Relaxed structures from a DFT study of F on O's site in amorphous InGaZnO4

They can include metastable forms and reference structures, such as a clean host or a free molecule. Learned potentials proposed many of the starting structures, and made any amorphous part.

A periodic cell (1 F, 24 Ga, 24 In, 95 O and 24 Zn atoms, charge +1), relaxed in r2SCAN:
168
Lattice="12.855 0 0 0 12.855 0 0 0 12.855" pbc="T T T"
O 5.463 7.519 0.2
O 11.27 8.672 0.346
O 8.261 7.459 0.438
O 0.851 7.755 0.395
In 2.86 7.932 0.453
O 2.977 10.004 0.579
Zn 4.746 10.824 0.902
O 0.863 4.012 0.972
O 0.217 11.019 1.026
In 7.937 11.559 0.953
Ga 5.855 0.779 1.135
Zn 11.228 10.486 1.13
Zn 8.016 3.383 1.198
Ga 6.666 8.564 1.288
In 5.127 5.792 1.384
Zn 0.688 0.426 1.484
Ga 10.305 1.026 1.471
In 11.7 4.149 1.489
O 11.159 6.075 1.485
O 9.918 2.867 1.744
Zn 2.442 3.105 1.667
Zn 12.36 7.497 1.735
O 4.353 1.747 1.788
Zn 9.392 6.675 1.858
O 6.641 4.547 1.967
O 7.021 1.913 2.146
O 3.469 6.923 2.146
O 7.966 9.738 2.111
O 6.13 12.057 2.081
O 2.294 12.239 2.079
O 5.279 9.485 2.302
O 11.825 0.547 2.356
O 9.088 12.792 2.375
O 3.758 4.301 2.622
In 1.383 10.515 2.757
O 1.58 1.84 2.926
O 6.292 7.068 2.855
O 10.587 10.541 3.013
In 5.521 3.073 3.099
O 0.295 8.57 3.176
In 3.303 0.663 3.325
O 8.902 5.232 3.254
O 9.952 7.823 3.391
Ga 3.017 5.685 3.509
Ga 9.143 9.445 3.466
Zn 7.933 0.899 3.622
O 11.83 3.8 3.61
Zn 4.636 8.162 3.579
Ga 7.129 5.634 3.727
O 1.237 6.046 3.766
In 6.191 10.809 3.752
Zn 10.935 12.352 3.845
Zn 9.993 3.021 3.887
O 2.727 9.345 3.856
Zn 11.793 9.485 4.171
Ga 1.671 7.872 4.32
In 0.113 1.877 4.416
O 0.026 11.195 4.361
O 4.317 12.018 4.458
O 4.426 2.003 4.609
Ga 0.065 4.911 4.639
O 10.965 1.36 4.727
O 8.343 2.479 4.68
O 6.115 4.405 4.705
In 9.854 6.27 4.808
O 3.541 6.934 4.807
O 8.031 9.881 4.867
O 7.016 12.543 4.921
O 5.354 9.399 5.142
Zn 3.634 10.386 5.258
O 1.01 3.556 5.415
O 7.81 6.697 5.372
O 11.79 6.041 5.518
In 5.289 0.489 5.825
O 10.892 8.968 5.778
O 0.898 0.615 5.936
Zn 4.747 3.613 5.863
O 10.052 11.906 5.918
Ga 0.639 11.692 6.026
O 1.194 8.048 6.09
Zn 8.166 11.506 6.076
In 6.979 8.526 6.185
O 9.495 4.892 6.499
Zn 12.195 7.741 6.474
O 2.227 10.895 6.494
Zn 10.491 0.952 6.562
In 7.808 2.916 6.597
O 3.439 4.72 6.595
Ga 10.733 10.467 6.826
In 3.952 6.732 6.939
O 5.738 2.289 6.964
Ga 1.855 3.884 7.069
Ga 7.931 5.822 7.122
Ga 1.992 9.257 7.234
O 6.008 6.92 7.298
O 8.701 1.185 7.413
O 12.423 10.921 7.397
Zn 11.285 5.162 7.476
O 3.845 8.956 7.484
O 7.137 10.349 7.496
O 11.8 1.842 7.671
O 4.657 12.659 7.673
O 0.508 4.903 7.767
Zn 0.82 1.17 7.858
O 2.426 2.337 7.916
O 7.389 4.324 8.114
O 8.407 7.35 8.074
O 11.636 7.065 8.174
In 5.102 10.691 8.22
O 9.793 10.029 8.323
In 4.376 1.862 8.574
O 2.815 6.726 8.691
O 1.14 8.896 8.807
In 0.77 6.543 9.008
Zn 6.774 7.291 9.141
Ga 8.594 1.087 9.228
Ga 11.447 2.699 9.226
In 10.057 8.025 9.16
Ga 8.224 10.623 9.189
O 0.987 12.553 9.231
O 11.102 4.504 9.339
In 12.674 10.514 9.542
Zn 2.752 12.085 9.688
O 6.94 1.677 9.841
In 3.171 8.539 9.771
O 3.736 10.52 9.794
O 4.758 3.479 9.924
O 6.462 11.176 9.879
O 9.877 2.108 10.004
O 8.923 12.249 9.976
In 6.843 3.826 10.144
O 5.396 8.206 10.12
O 0.102 2.182 10.186
O 4.073 0.669 10.309
O 8.274 9.134 10.393
O 11.31 9.073 10.52
O 6.667 5.922 10.62
F 1.978 4.477 10.775
O 11.783 12.028 10.798
Ga 0.278 0.432 10.949
Ga 11.206 5.482 10.915
O 12.697 6.594 10.887
In 6.076 0.044 10.976
O 9.778 6.675 10.982
Zn 6.337 9.564 11.089
Ga 3.663 3.88 11.317
O 0.945 9.716 11.25
Ga 5.069 6.74 11.394
O 3.255 7.288 11.406
Ga 10.106 12.313 11.446
O 1.949 12.373 11.689
Zn 9.771 2.787 11.821
Ga 12.627 8.299 11.813
Zn 8.182 5.958 11.94
In 0.599 3.2 11.956
O 8.147 3.935 12.043
Ga 3.275 0.758 12.065
O 11.358 4.03 12.108
In 9.545 8.775 12.062
O 2.859 2.53 12.329
O 4.598 5.069 12.301
O 10.076 0.959 12.509
O 0.248 1.245 12.649
Ga 1.54 10.792 12.598
O 7.207 0.406 12.664
O 9.672 10.948 12.678
O 4.663 12.648 12.736
O 6.515 10.12 12.849

A periodic cell (1 F, 24 Ga, 24 In, 95 O and 24 Zn atoms, charge +1), relaxed in HSE06:
168
Lattice="12.855 0 0 0 12.855 0 0 0 12.855" pbc="T T T"
O 5.554 7.48 0.208
O 11.263 8.682 0.345
O 8.283 7.448 0.411
O 0.831 7.739 0.392
In 2.82 7.92 0.445
O 3.003 9.979 0.547
Zn 4.751 10.806 0.883
In 7.935 11.572 0.923
O 0.844 3.988 0.976
O 0.227 10.974 1.035
Ga 5.843 0.76 1.142
Zn 11.215 10.512 1.124
Zn 8.002 3.364 1.206
Ga 6.703 8.633 1.172
Ga 10.262 1.009 1.44
In 5.175 5.801 1.415
Zn 0.665 0.432 1.492
In 11.692 4.152 1.492
O 11.155 6.067 1.565
O 9.925 2.855 1.747
Zn 2.421 3.118 1.704
Zn 12.352 7.505 1.741
O 4.34 1.724 1.805
Zn 9.379 6.687 1.875
O 6.626 4.5 2.007
O 8.056 9.709 1.968
O 3.485 6.917 2.1
O 6.116 12.024 2.065
O 2.256 12.226 2.099
O 6.992 1.891 2.161
O 11.77 0.458 2.266
O 5.358 9.45 2.287
O 9.037 12.793 2.335
O 3.754 4.296 2.665
In 1.329 10.526 2.789
O 1.563 1.828 2.955
O 6.205 6.939 3.002
O 10.569 10.553 3.014
In 5.496 3.046 3.104
O 0.27 8.585 3.199
In 3.284 0.65 3.312
O 8.888 5.25 3.277
O 9.92 7.849 3.409
Ga 9.112 9.468 3.419
Ga 3.011 5.719 3.472
Zn 7.918 0.877 3.623
O 11.865 3.789 3.609
Zn 4.656 8.147 3.566
O 1.237 6.07 3.719
Ga 7.128 5.562 3.809
O 2.705 9.347 3.815
In 6.128 10.829 3.759
Zn 11.022 12.344 3.838
Zn 10.064 2.957 3.892
Zn 11.745 9.477 4.171
Ga 1.659 7.884 4.325
O 12.847 11.215 4.388
O 4.282 12.016 4.447
In 0.184 1.917 4.508
O 4.394 1.985 4.611
Ga 0.073 4.945 4.604
O 11.068 1.322 4.725
O 8.445 2.397 4.712
O 6.226 4.24 4.79
In 9.877 6.281 4.789
O 3.497 6.947 4.797
O 7.955 9.879 4.788
O 6.959 12.547 4.934
O 5.316 9.406 5.123
Zn 3.59 10.373 5.236
O 1.024 3.621 5.435
O 11.826 6.109 5.447
O 7.84 6.661 5.446
In 5.226 0.473 5.833
O 10.89 9 5.802
Zn 4.709 3.599 5.862
O 0.945 0.617 5.973
Zn 8.131 11.477 6.045
O 10.006 11.91 5.95
O 1.199 8.072 6.097
In 6.932 8.503 6.136
Ga 0.619 11.707 6.051
Zn 10.457 0.979 6.546
In 7.696 2.878 6.534
O 9.635 4.928 6.492
Zn 12.192 7.763 6.471
O 2.197 10.889 6.472
O 3.453 4.746 6.614
Ga 10.724 10.491 6.847
In 3.92 6.768 6.92
O 5.674 2.26 6.983
Ga 1.866 3.935 7.092
Ga 8.108 5.779 7.155
O 5.938 7.008 7.271
Ga 1.985 9.274 7.252
O 8.678 1.232 7.407
O 12.405 10.956 7.428
Zn 11.355 5.182 7.486
O 3.831 8.994 7.485
O 7.122 10.315 7.474
O 11.798 1.85 7.667
O 4.619 12.642 7.671
O 0.533 4.964 7.779
Zn 0.82 1.182 7.89
O 2.415 2.378 7.93
O 7.42 4.303 8.063
O 11.647 7.098 8.179
O 8.412 7.282 8.157
In 5.109 10.693 8.206
O 9.774 10.006 8.316
In 4.334 1.864 8.592
O 2.801 6.765 8.678
O 1.153 8.93 8.832
In 0.766 6.605 9.014
Zn 6.705 7.214 9.085
Ga 8.599 1.107 9.212
Ga 11.448 2.703 9.221
In 10.057 8.028 9.175
Ga 8.234 10.63 9.18
O 11.14 4.51 9.346
O 1.013 12.555 9.251
In 12.675 10.522 9.564
Zn 2.77 12.056 9.72
In 3.216 8.534 9.767
O 3.777 10.503 9.801
O 6.478 11.208 9.847
O 6.955 1.681 9.855
O 4.764 3.462 9.949
O 8.943 12.265 9.94
O 9.874 2.134 9.985
In 6.847 3.81 10.117
O 5.41 8.177 10.132
O 0.094 2.182 10.195
O 4.082 0.667 10.311
O 8.296 9.175 10.415
O 11.309 9.084 10.516
O 6.654 5.879 10.6
F 1.996 4.472 10.812
O 11.787 12.046 10.785
Ga 0.292 0.431 10.946
Ga 11.23 5.491 10.91
O 12.705 6.619 10.882
In 6.078 0.053 10.971
O 9.803 6.678 10.982
Zn 6.357 9.574 11.027
Ga 3.683 3.884 11.349
O 0.925 9.734 11.273
Ga 5.091 6.73 11.417
O 3.29 7.311 11.42
Ga 10.107 12.327 11.42
O 1.967 12.363 11.701
Zn 9.775 2.808 11.802
Ga 12.615 8.318 11.819
Zn 8.194 5.954 11.9
In 0.601 3.194 11.959
O 8.144 3.932 12.043
Ga 3.276 0.763 12.066
O 11.373 4.049 12.115
In 9.552 8.789 12.067
O 2.877 2.529 12.339
O 4.6 5.081 12.335
O 10.061 0.972 12.478
O 0.29 1.244 12.636
Ga 1.556 10.789 12.618
O 7.187 0.402 12.661
O 9.677 10.973 12.654
O 4.663 12.661 12.731
O 6.495 10.151 12.793

A periodic cell (1 F, 24 Ga, 24 In, 95 O and 24 Zn atoms, charge -1), relaxed in r2SCAN:
168
Lattice="12.855 0 0 0 12.855 0 0 0 12.855" pbc="T T T"
O 5.45 7.476 0.168
Ga 3.107 0.592 0.301
O 11.309 8.695 0.322
O 8.264 7.476 0.392
O 0.863 7.73 0.37
In 2.877 7.897 0.47
O 2.874 10.003 0.713
Ga 5.91 0.926 0.837
Zn 4.843 10.82 0.816
In 7.913 11.535 0.897
O 0.736 4.088 1.028
O 0.226 11.084 1.031
Zn 11.248 10.489 1.146
Zn 7.982 3.42 1.175
Ga 6.682 8.525 1.259
In 5.146 5.769 1.36
O 11.106 6.107 1.431
Zn 0.47 0.396 1.502
Ga 10.234 1.069 1.511
In 11.59 4.165 1.487
Zn 12.36 7.484 1.708
O 4.286 1.53 1.773
O 9.85 2.89 1.774
Zn 2.247 3.202 1.774
Zn 9.336 6.669 1.823
O 2.329 12.458 1.787
O 6.978 1.944 2.05
O 6.653 4.568 2.009
O 6.163 12.138 1.998
O 3.526 6.893 2.165
O 5.259 9.49 2.214
O 7.916 9.789 2.192
O 9.045 12.818 2.437
O 11.719 0.613 2.497
O 3.709 4.238 2.601
In 1.588 10.484 2.587
O 6.373 7.112 2.821
O 1.468 1.835 2.981
O 10.602 10.586 3.024
In 5.478 3.054 3.054
O 0.361 8.56 3.105
O 8.918 5.185 3.303
O 9.91 7.839 3.296
In 3.188 0.719 3.401
Zn 4.685 8.184 3.545
Ga 9.171 9.472 3.489
Zn 7.772 0.929 3.572
O 11.749 3.867 3.607
Ga 3.149 5.654 3.589
In 6.223 10.829 3.632
Ga 7.122 5.641 3.755
O 1.358 6.022 3.756
O 2.8 9.337 3.821
Zn 9.778 3.179 3.941
Zn 10.585 12.457 3.866
Zn 11.955 9.633 4.091
O 0.317 11.196 4.195
Ga 1.71 7.87 4.279
In 12.771 1.91 4.405
O 4.213 12.031 4.36
O 4.416 2.024 4.583
O 5.858 4.549 4.585
Ga 0.082 4.95 4.559
O 8.068 2.531 4.68
In 9.954 6.345 4.737
O 10.742 1.524 4.769
O 3.608 6.99 4.8
O 8.112 9.854 4.934
O 6.971 12.516 4.895
O 5.416 9.454 5.066
O 11.932 6.257 5.3
Zn 3.686 10.381 5.26
O 0.887 3.553 5.41
O 7.871 6.661 5.374
O 11.005 9.058 5.66
In 5.216 0.456 5.778
O 10.047 11.939 5.847
O 0.774 0.637 5.888
Zn 4.75 3.623 5.918
Ga 0.689 11.7 5.919
O 1.275 8.095 6.066
Zn 8.13 11.506 6.093
In 6.986 8.515 6.192
O 3.344 4.755 6.448
O 9.804 4.997 6.416
Zn 12.254 7.813 6.432
O 2.264 10.943 6.456
Zn 10.485 0.978 6.601
In 7.615 2.713 6.684
Ga 10.759 10.501 6.765
In 3.908 6.748 6.913
O 5.566 2.216 7.009
Ga 1.82 3.862 7.012
Ga 8.197 5.728 7.05
O 5.917 7.025 7.245
Ga 2.024 9.326 7.229
O 12.45 10.989 7.329
O 8.685 1.066 7.427
Zn 11.42 5.176 7.474
O 3.859 9.02 7.504
O 7.154 10.352 7.503
O 4.638 12.542 7.561
O 11.819 1.783 7.72
O 0.541 4.957 7.749
O 2.38 2.298 7.801
Zn 0.835 1.079 7.87
O 7.394 4.342 7.875
O 11.667 7.116 8.121
O 8.402 7.255 8.093
O 9.794 10.016 8.228
In 5.12 10.695 8.284
In 4.215 1.683 8.706
O 2.826 6.769 8.686
O 1.152 8.938 8.783
In 0.79 6.617 8.981
Zn 6.677 6.995 9.051
In 10.051 8.043 9.122
Ga 8.242 10.642 9.172
Ga 8.662 1.047 9.262
Ga 11.517 2.683 9.262
O 11.156 4.49 9.333
O 1.108 12.522 9.32
In 12.747 10.576 9.519
O 7.031 1.674 9.779
In 3.234 8.575 9.768
O 4.617 3.397 9.926
O 3.725 10.577 9.869
O 6.494 11.205 9.902
O 9.056 12.206 9.937
O 9.969 2.043 10.035
Zn 2.978 12.338 9.975
O 5.437 8.108 10.105
O 0.172 2.18 10.216
O 8.351 9.152 10.362
O 11.35 9.084 10.475
O 6.617 5.756 10.636
In 6.595 3.531 10.708
O 11.841 12.031 10.843
In 5.869 0.213 10.906
Ga 11.232 5.474 10.903
O 12.719 6.594 10.859
Ga 0.344 0.447 11.002
F 2.186 4.245 11.023
O 9.812 6.683 10.96
Zn 6.386 9.521 11.016
O 0.975 9.712 11.237
Ga 5.017 6.632 11.38
O 3.245 7.315 11.404
Ga 10.143 12.313 11.466
Ga 3.91 3.385 11.67
Zn 9.82 2.773 11.819
Zn 8.187 5.979 11.837
Ga 12.651 8.299 11.782
O 2.005 12.463 11.821
In 0.652 3.193 12.015
In 9.585 8.791 12.034
O 8.242 3.959 12.124
O 11.365 4.032 12.099
O 5.501 2.256 12.169
O 4.581 4.995 12.344
O 7.252 0.213 12.501
O 10.035 0.946 12.557
Ga 1.527 10.816 12.551
O 4.608 12.503 12.646
O 0.073 1.256 12.692
O 2.674 2.355 12.674
O 9.715 10.944 12.705
O 6.584 10.005 12.81

A periodic cell (1 F, 24 Ga, 24 In, 95 O and 24 Zn atoms, charge -1), relaxed in HSE06:
168
Lattice="12.855 0 0 0 12.855 0 0 0 12.855" pbc="T T T"
O 5.502 7.457 0.157
Ga 3.097 0.583 0.302
O 0.843 7.707 0.343
O 11.299 8.698 0.306
O 8.286 7.489 0.377
In 2.838 7.894 0.443
O 2.856 9.985 0.718
Ga 5.899 0.926 0.844
Zn 4.838 10.813 0.807
In 7.898 11.532 0.89
O 0.713 4.045 1.042
O 0.224 11.067 1.045
Zn 11.234 10.492 1.141
Zn 7.985 3.429 1.22
Ga 6.686 8.536 1.241
In 5.151 5.783 1.349
Zn 0.457 0.382 1.509
Ga 10.214 1.056 1.493
In 11.584 4.165 1.504
O 11.117 6.099 1.489
Zn 12.364 7.492 1.703
O 4.272 1.527 1.781
O 9.863 2.881 1.783
Zn 2.237 3.176 1.785
Zn 9.345 6.694 1.821
O 2.321 12.454 1.791
O 6.618 4.563 2.01
O 6.162 12.133 2.002
O 6.95 1.948 2.067
O 3.517 6.897 2.116
O 5.27 9.49 2.207
O 7.919 9.786 2.166
O 9.027 12.817 2.426
O 11.689 0.579 2.454
O 3.689 4.244 2.606
In 1.576 10.486 2.597
O 6.346 7.099 2.824
O 1.472 1.814 3.017
In 5.446 3.061 3.044
O 10.589 10.589 3.022
O 0.358 8.579 3.103
O 8.892 5.215 3.269
O 9.906 7.855 3.308
In 3.196 0.708 3.396
Ga 3.112 5.683 3.53
Zn 4.678 8.185 3.531
Ga 9.158 9.479 3.478
Zn 7.753 0.919 3.567
O 11.764 3.855 3.625
In 6.207 10.83 3.626
Ga 7.111 5.639 3.748
O 1.335 6.042 3.737
O 2.789 9.333 3.81
Zn 10.603 12.461 3.855
Zn 9.852 3.11 3.959
Zn 11.946 9.65 4.087
O 0.321 11.206 4.21
Ga 1.692 7.881 4.284
O 4.201 12.034 4.36
In 12.84 1.921 4.476
O 4.417 2.013 4.578
O 5.911 4.494 4.591
Ga 0.079 4.962 4.564
O 8.159 2.484 4.695
In 9.947 6.329 4.701
O 10.838 1.482 4.786
O 3.591 6.971 4.779
O 8.08 9.854 4.906
O 6.943 12.512 4.896
O 5.405 9.454 5.047
Zn 3.672 10.381 5.248
O 11.921 6.278 5.261
O 0.912 3.591 5.43
O 7.876 6.68 5.365
O 11.021 9.094 5.67
In 5.2 0.452 5.777
O 0.828 0.628 5.921
Zn 4.765 3.62 5.92
Ga 0.692 11.697 5.937
O 10.024 11.939 5.863
O 1.27 8.098 6.067
Zn 8.114 11.49 6.072
In 6.965 8.522 6.168
O 9.828 5.021 6.398
Zn 12.237 7.812 6.415
O 3.383 4.753 6.505
O 2.253 10.916 6.453
Zn 10.485 0.974 6.617
In 7.614 2.718 6.657
Ga 10.758 10.519 6.78
In 3.917 6.748 6.893
O 5.579 2.194 7.004
Ga 1.842 3.889 7.045
Ga 8.221 5.742 7.019
O 5.909 7.054 7.229
Ga 2.033 9.309 7.238
O 8.698 1.121 7.449
O 12.439 11.017 7.351
Zn 11.422 5.193 7.491
O 3.869 9.029 7.498
O 7.142 10.343 7.493
O 4.619 12.533 7.544
O 11.835 1.785 7.728
O 0.556 4.992 7.748
O 2.393 2.323 7.838
O 7.374 4.364 7.785
Zn 0.856 1.087 7.895
O 11.666 7.133 8.117
O 8.413 7.226 8.113
O 9.776 10.009 8.219
In 5.127 10.711 8.278
In 4.236 1.696 8.714
O 2.818 6.796 8.653
O 1.163 8.951 8.795
In 0.788 6.653 8.968
Zn 6.678 6.949 9.032
In 10.047 8.047 9.117
Ga 8.242 10.648 9.167
Ga 8.657 1.072 9.275
Ga 11.523 2.676 9.268
O 11.174 4.483 9.333
O 1.118 12.516 9.339
In 12.753 10.58 9.527
In 3.287 8.555 9.741
O 7.039 1.689 9.827
O 3.751 10.551 9.866
O 6.5 11.209 9.889
O 9.053 12.219 9.924
O 9.972 2.059 10.038
O 4.62 3.383 9.96
Zn 2.984 12.306 9.994
O 5.46 8.08 10.101
O 0.166 2.174 10.234
O 8.362 9.167 10.364
O 11.341 9.089 10.459
O 6.62 5.725 10.639
In 6.578 3.516 10.784
O 12.718 6.61 10.833
O 11.832 12.037 10.829
In 5.86 0.213 10.907
Ga 11.246 5.477 10.891
Ga 0.345 0.436 11.004
O 9.826 6.681 10.951
Zn 6.399 9.518 10.998
F 2.168 4.24 11.057
O 0.942 9.728 11.251
Ga 5.039 6.626 11.383
O 3.277 7.337 11.401
Ga 10.136 12.315 11.454
Ga 3.896 3.386 11.689
Zn 9.822 2.787 11.821
Zn 8.2 5.977 11.824
Ga 12.633 8.305 11.767
O 2.005 12.447 11.831
In 0.638 3.172 12.031
In 9.585 8.799 12.023
O 11.371 4.05 12.104
O 5.487 2.263 12.205
O 8.239 3.959 12.157
O 4.574 4.999 12.348
O 7.227 0.204 12.507
O 10.02 0.947 12.543
Ga 1.517 10.811 12.565
O 0.086 1.237 12.689
O 2.668 2.346 12.685
O 9.703 10.951 12.696
O 4.601 12.507 12.652
O 6.571 10.01 12.797

A periodic cell (24 Ga, 24 In, 96 O and 24 Zn atoms), relaxed in r2SCAN:
168
Lattice="12.855 0 0 0 12.855 0 0 0 12.855" pbc="T T T"
Ga 3.114 0.646 0.23
O 5.376 7.465 0.207
O 0.852 7.727 0.276
O 11.309 8.679 0.255
O 8.262 7.46 0.387
In 2.863 7.91 0.436
Zn 7.257 3.31 0.582
O 2.875 10.014 0.69
Zn 4.834 10.81 0.842
Ga 5.904 0.805 0.955
O 0.766 4.147 0.982
O 0.231 11.046 1.038
In 7.972 11.471 0.96
Zn 11.255 10.443 1.127
Ga 6.661 8.482 1.271
In 11.568 4.175 1.427
O 11.102 6.116 1.353
Zn 0.478 0.321 1.507
Ga 10.27 1.06 1.509
In 4.863 5.81 1.477
Zn 12.374 7.478 1.629
O 4.228 1.584 1.736
O 9.93 2.861 1.7
Zn 9.343 6.649 1.825
O 2.34 12.475 1.769
O 6.468 4.581 1.883
O 6.953 1.949 2.061
Zn 2.101 3.429 2.078
O 6.232 12.119 2.083
O 3.351 7.05 2.235
O 5.279 9.518 2.235
O 7.949 9.722 2.227
O 9.084 12.802 2.448
O 11.751 0.566 2.526
In 1.639 10.472 2.571
O 3.636 4.311 2.817
O 6.327 7.13 2.789
O 1.466 1.855 2.996
In 5.448 3.065 3.017
O 10.635 10.523 3.013
O 0.417 8.475 3.058
O 8.841 5.171 3.247
In 3.192 0.725 3.384
O 9.924 7.744 3.357
Zn 7.793 0.941 3.548
O 11.751 3.873 3.542
Zn 4.623 8.184 3.487
Ga 9.226 9.399 3.518
Ga 7.062 5.645 3.644
Zn 9.703 3.154 3.72
In 6.296 10.775 3.666
O 2.826 9.358 3.843
Zn 10.576 12.411 3.86
O 1.448 5.902 3.986
Zn 12.035 9.586 4.048
Ga 1.826 7.783 4.162
O 0.372 11.156 4.186
Ga 3.22 5.333 4.299
In 12.717 1.855 4.353
O 4.24 12.07 4.374
O 5.768 4.645 4.534
O 4.447 2.026 4.579
O 8.032 2.593 4.613
Ga 0.022 4.906 4.582
O 10.696 1.54 4.748
In 9.817 6.221 4.783
O 3.7 7.03 4.879
O 8.157 9.848 4.948
O 7.044 12.504 4.895
O 5.432 9.46 5.099
Zn 3.712 10.416 5.243
O 0.85 3.476 5.378
O 7.786 6.676 5.355
O 11.761 6.04 5.476
O 11.037 9.056 5.612
In 5.319 0.478 5.744
O 10.105 11.94 5.846
O 0.771 0.611 5.869
Zn 4.889 3.571 5.892
Ga 0.735 11.67 5.908
O 1.273 8.076 5.966
O 3.332 4.712 6.141
Zn 8.194 11.502 6.093
In 6.998 8.548 6.196
Zn 12.261 7.757 6.315
O 9.482 4.849 6.48
O 2.311 10.932 6.49
Zn 10.609 0.973 6.591
In 7.924 2.874 6.637
Ga 10.799 10.476 6.74
O 5.8 2.281 6.947
Ga 1.794 3.829 6.932
In 4.013 6.82 6.955
Ga 7.918 5.823 7.105
Ga 2.042 9.267 7.151
O 6.046 6.92 7.322
O 12.488 10.955 7.316
O 8.824 1.168 7.418
Zn 11.3 5.17 7.427
O 3.89 8.984 7.504
O 7.137 10.378 7.506
O 4.687 12.672 7.558
O 11.918 1.794 7.74
O 0.558 4.93 7.696
Zn 0.923 1.075 7.827
O 2.483 2.346 7.763
O 11.647 7.104 8.036
O 7.377 4.324 8.069
O 8.426 7.328 8.072
O 9.79 10.028 8.191
In 5.115 10.798 8.291
In 4.403 1.872 8.552
O 2.857 6.673 8.642
O 1.188 8.884 8.73
In 0.772 6.64 8.857
In 10.097 8.061 9.088
Ga 8.752 1.06 9.243
Zn 6.81 7.296 9.19
Ga 8.247 10.647 9.166
Ga 11.587 2.695 9.276
O 11.156 4.488 9.276
O 1.105 12.544 9.295
In 12.772 10.578 9.477
O 7.108 1.688 9.745
In 3.234 8.533 9.735
O 3.739 10.526 9.836
O 4.773 3.49 9.937
O 6.517 11.248 9.911
O 9.075 12.207 9.929
Zn 2.896 12.207 10.019
O 10.058 2.025 10.059
In 6.859 3.782 10.095
O 4.217 0.708 10.209
O 0.279 2.239 10.239
O 5.41 8.182 10.151
O 8.323 9.132 10.331
O 11.382 9.098 10.414
O 6.632 5.888 10.63
O 12.747 6.578 10.765
O 11.867 12.03 10.824
Ga 11.251 5.467 10.858
O 9.833 6.687 10.921
In 6.076 0.246 10.992
Ga 0.367 0.443 10.987
Zn 6.329 9.612 11.049
O 0.998 9.722 11.181
Ga 5.008 6.618 11.419
O 3.224 7.273 11.366
Ga 10.169 12.294 11.462
Ga 12.656 8.292 11.702
Ga 4.326 3.255 11.751
O 1.982 12.446 11.842
Zn 9.826 2.756 11.865
O 8.241 3.973 11.87
Zn 8.207 5.986 11.859
O 11.415 4.018 12.045
In 9.56 8.769 12.014
In 0.698 3.108 12.087
O 5.794 2.321 12.389
O 2.769 2.402 12.358
O 4.461 5.001 12.382
Ga 1.507 10.795 12.542
O 7.337 0.181 12.613
O 10.093 0.916 12.552
O 0.104 1.222 12.709
O 9.73 10.91 12.683
O 4.656 12.522 12.735
O 6.604 9.992 12.847
